Relaxed structures from a DFT study of atomic O adsorbed on Ni/Si-terminated NiSi(111) precovered with 10.4 O per nm²

They can include metastable forms and reference structures, such as a clean host or a free molecule. Learned potentials proposed many of the starting structures, and made any amorphous part.

A slab (Ni42O13Si48), relaxed in rev-vdW-DF2 with the first 51 atoms held:
103
Lattice="12.2077 0 0 -3.6401 9.4845 0 0 0 22.5" pbc="T T F"
Si 10.925 0.632 6
Si 5.643 3.794 6
Si 0.36 6.955 6
Ni 10.224 2.833 6.214
Ni 4.942 5.995 6.214
Ni -0.341 9.156 6.214
Si 5.426 0.475 6.349
Si 0.144 3.637 6.349
Si 7.069 6.798 6.349
Si 1.746 1.488 6.425
Si 8.671 4.65 6.425
Si 3.389 7.811 6.425
Ni 3.874 2.291 6.56
Ni -1.409 5.453 6.56
Ni 5.516 8.614 6.56
Si 8.455 1.331 6.774
Si 3.172 4.492 6.774
Si -2.11 7.654 6.774
Ni 6.365 2.25 7.511
Ni 1.083 5.412 7.511
Ni 8.008 8.573 7.511
Ni -0.119 1.743 7.78
Ni 6.806 4.905 7.78
Ni 1.523 8.066 7.78
Si 9.998 2.662 8.517
Si 4.716 5.824 8.517
Si -0.567 8.985 8.517
Ni 2.372 1.702 8.731
Ni 9.297 4.863 8.731
Ni 4.015 8.025 8.731
Si 6.102 0.357 8.942
Si 4.499 2.505 8.866
Si 0.82 3.518 8.942
Si -0.783 5.667 8.866
Si 7.745 6.68 8.942
Si 6.142 8.828 8.866
Ni 8.229 1.16 9.077
Ni 2.947 4.321 9.077
Ni -2.336 7.483 9.077
Si 0.603 0.2 9.291
Si 7.528 3.361 9.291
Si 2.246 6.522 9.291
Ni 10.721 1.119 10.028
Ni 5.438 4.28 10.028
Ni 0.156 7.441 10.028
Ni 4.236 0.612 10.297
Ni -1.046 3.773 10.297
Ni 5.879 6.934 10.297
Si 2.147 1.531 11.033
Si 9.072 4.692 11.033
Si 3.789 7.854 11.033
Ni 6.734 0.544 11.221
Ni 1.47 3.718 11.189
Ni 8.389 6.887 11.211
Si 5.204 2.387 11.264
Si 8.867 1.375 11.37
Si 3.546 4.61 11.38
Si -0.006 5.488 11.431
Si 6.927 8.663 11.427
Ni 2.066 6.366 11.549
Ni -3.199 9.468 11.523
Si -1.727 7.65 11.617
Ni 7.389 3.158 11.667
Si -0.315 2.179 11.764
Si 1.341 8.627 11.842
Si 6.801 5.675 12.273
Ni 2.888 0.027 12.548
Ni 4.424 6.378 12.564
Ni 5.027 8.917 12.622
Ni 9.771 3.05 12.716
Ni -1.904 5.552 12.692
Ni 3.299 2.668 12.785
Ni 5.337 4.077 12.793
Ni 0.033 7.126 13.002
Ni 5.595 1.599 13.309
Si 1.283 3.025 13.44
Ni 7.197 8.815 13.827
Si 9.52 1.125 13.901
Ni -0.547 1.703 13.934
Si 7.369 2.834 13.963
Ni 1.234 9.009 14.148
Si 7.044 0.026 14.159
Si -1.045 4.151 14.288
Si 2.901 6.625 14.292
Si 5.366 7.464 14.339
O 0.626 4.182 14.439
Si 3.965 4.039 14.54
O 1.372 7.144 14.528
O 0.248 0.027 14.603
Si 7.26 5.587 14.643
Si -1.769 9.162 14.591
Si 3.822 1.549 14.747
O 8.071 1.377 14.904
Si -2.084 6.29 14.877
O 7.433 4.003 15.128
O 3.149 5.282 15.229
O 8.529 6.429 15.203
O 3.87 7.976 15.164
O 5.989 6.344 15.402
O -1.51 7.73 15.38
O 2.644 0.768 15.599
O 4.183 2.892 15.714
O -1.52 4.946 15.68

A slab (Ni42O12Si48), relaxed in rev-vdW-DF2 with the first 51 atoms held:
102
Lattice="12.2077 0 0 -3.6401 9.4845 0 0 0 22.5" pbc="T T F"
Si 10.925 0.632 6
Si 5.643 3.794 6
Si 0.36 6.955 6
Ni 10.224 2.833 6.214
Ni 4.942 5.995 6.214
Ni -0.341 9.156 6.214
Si 5.426 0.475 6.349
Si 0.144 3.637 6.349
Si 7.069 6.798 6.349
Si 1.746 1.488 6.425
Si 8.671 4.65 6.425
Si 3.389 7.811 6.425
Ni 3.874 2.291 6.56
Ni -1.409 5.453 6.56
Ni 5.516 8.614 6.56
Si 8.455 1.331 6.774
Si 3.172 4.492 6.774
Si -2.11 7.654 6.774
Ni 6.365 2.25 7.511
Ni 1.083 5.412 7.511
Ni 8.008 8.573 7.511
Ni -0.119 1.743 7.78
Ni 6.806 4.905 7.78
Ni 1.523 8.066 7.78
Si 9.998 2.662 8.517
Si 4.716 5.824 8.517
Si -0.567 8.985 8.517
Ni 2.372 1.702 8.731
Ni 9.297 4.863 8.731
Ni 4.015 8.025 8.731
Si 6.102 0.357 8.942
Si 4.499 2.505 8.866
Si 0.82 3.518 8.942
Si -0.783 5.667 8.866
Si 7.745 6.68 8.942
Si 6.142 8.828 8.866
Ni 8.229 1.16 9.077
Ni 2.947 4.321 9.077
Ni -2.336 7.483 9.077
Si 0.603 0.2 9.291
Si 7.528 3.361 9.291
Si 2.246 6.522 9.291
Ni 10.721 1.119 10.028
Ni 5.438 4.28 10.028
Ni 0.156 7.441 10.028
Ni 4.236 0.612 10.297
Ni -1.046 3.773 10.297
Ni 5.879 6.934 10.297
Si 2.147 1.531 11.033
Si 9.072 4.692 11.033
Si 3.789 7.854 11.033
Si 5.176 2.402 11.249
Ni 1.472 3.718 11.2
Ni 8.402 6.909 11.214
Ni 6.728 0.556 11.257
Si 8.848 1.381 11.361
Si 3.541 4.607 11.411
Si 0.023 5.495 11.417
Si 6.91 8.671 11.443
Ni 2.082 6.365 11.536
Ni -3.198 9.465 11.534
Ni 7.362 3.194 11.645
Si -1.699 7.653 11.627
Si -0.299 2.179 11.752
Si 1.335 8.616 11.845
Si 6.756 5.624 12.133
Ni 2.886 0.018 12.595
Ni 9.822 3.072 12.597
Ni -1.863 5.542 12.63
Ni 4.443 6.371 12.591
Ni 5.022 8.902 12.702
Ni 3.246 2.642 12.791
Ni 5.305 4.06 12.845
Ni 0.071 7.111 13.037
Ni 5.464 1.631 13.289
Si 1.256 3.082 13.471
Ni 7.228 8.925 13.749
Si 9.489 1.212 13.849
Si 7 0.242 13.938
Ni -0.588 1.782 13.94
Si 7.238 2.985 13.929
Ni 1.319 8.957 14.185
Si -1.073 4.129 14.272
Si 7.644 5.757 14.377
Si 5.355 7.441 14.381
O 0.589 4.245 14.461
Si 3.006 6.537 14.483
O 1.473 7.117 14.543
O 0.193 0.136 14.628
Si 3.94 3.882 14.582
Si -1.875 9.115 14.589
Si -2.295 6.19 14.746
Si 3.759 1.404 14.761
O 8.027 1.59 14.775
O 7.5 4.202 15.013
O 6.629 6.781 15.223
O 3.065 5.073 15.255
O -1.881 7.642 15.349
O 4.063 7.464 15.441
O 2.616 0.606 15.643
O -1.682 4.902 15.626
O 4.144 2.723 15.747
